Relaxed crystal structures

LuTh2SbO4 (P4/mmm), relaxed in r2SCAN:
{"group": "P4/mmm", "cell": {"a": 3.94, "c": 9.095}, "sites": [["Lu", "1a", 0, 0, 0], ["Th", "2h", 0.5, 0.5, 0.2763], ["O", "4i", 0, 0.5, 0.146], ["Sb", "1b", 0, 0, 0.5]]}

LuU2SbO4 (P4/mmm), relaxed in r2SCAN:
{"group": "P4/mmm", "cell": {"a": 3.84, "c": 8.974}, "sites": [["Lu", "1a", 0, 0, 0], ["U", "2h", 0.5, 0.5, 0.2788], ["O", "4i", 0, 0.5, 0.1493], ["Sb", "1b", 0, 0, 0.5]]}

U3SbO4 (P4/mmm), relaxed in r2SCAN:
{"group": "P4/mmm", "cell": {"a": 3.91, "c": 9.044}, "sites": [["U", "1a", 0, 0, 0], ["U", "2h", 0.5, 0.5, 0.2884], ["O", "4i", 0, 0.5, 0.1518], ["Sb", "1b", 0, 0, 0.5]]}

UO2 (Immm), relaxed in r2SCAN:
{"group": "Immm", "cell": {"a": 3.767, "b": 3.961, "c": 5.476}, "sites": [["U", "2a", 0, 0, 0], ["O", "4j", 0.5, 0, 0.2462]]}

GdU2SbO4 (P4/mmm), relaxed in r2SCAN:
{"group": "P4/mmm", "cell": {"a": 3.883, "c": 9.071}, "sites": [["Gd", "1a", 0, 0, 0], ["U", "2h", 0.5, 0.5, 0.2815], ["O", "4i", 0, 0.5, 0.1559], ["Sb", "1b", 0, 0, 0.5]]}
